Relaxed structures from a DFT study of the gas-phase reaction HfCp2Cl2 + C6H5OH → Hf(OC6H5)Cp2Cl + HCl; second reactant: a molecular model of a phenolic hydroxyl, surface modeled: an oxidised carbon mask, or a resist

They can include metastable forms and fragments. Learned potentials proposed many of the starting structures.

A free molecule (16 C, 1 Cl, 15 H, 1 Hf and 1 O atoms, singlet), relaxed in ωB97X-D3(BJ):
34
pbc="F F F"
Hf -0.227 -1.055 0.617
C 1.095 -0.177 2.58
H 0.579 -0.078 3.533
C 1.158 0.81 1.566
H 0.705 1.8 1.601
C 1.891 0.271 0.477
H 2.093 0.783 -0.464
C 2.255 -1.055 0.805
H 2.827 -1.736 0.177
C 1.754 -1.336 2.111
H 1.876 -2.268 2.662
C 0.268 -2.909 -0.971
H 1.115 -2.8 -1.649
C 0.297 -3.496 0.326
H 1.174 -3.908 0.821
C -1.007 -3.433 0.862
H -1.314 -3.762 1.854
C -1.854 -2.833 -0.114
H -2.913 -2.613 0.013
C -1.072 -2.535 -1.247
H -1.419 -2.024 -2.144
Cl -1.994 -0.585 2.209
O -0.752 0.236 -0.794
C -0.681 1.559 -1.043
C -1.379 2.471 -0.236
H -1.98 2.086 0.592
C -1.297 3.838 -0.502
H -1.846 4.541 0.132
C -0.525 4.313 -1.566
H -0.464 5.386 -1.769
C 0.164 3.403 -2.37
H 0.768 3.761 -3.209
C 0.088 2.032 -2.116
H 0.617 1.31 -2.744
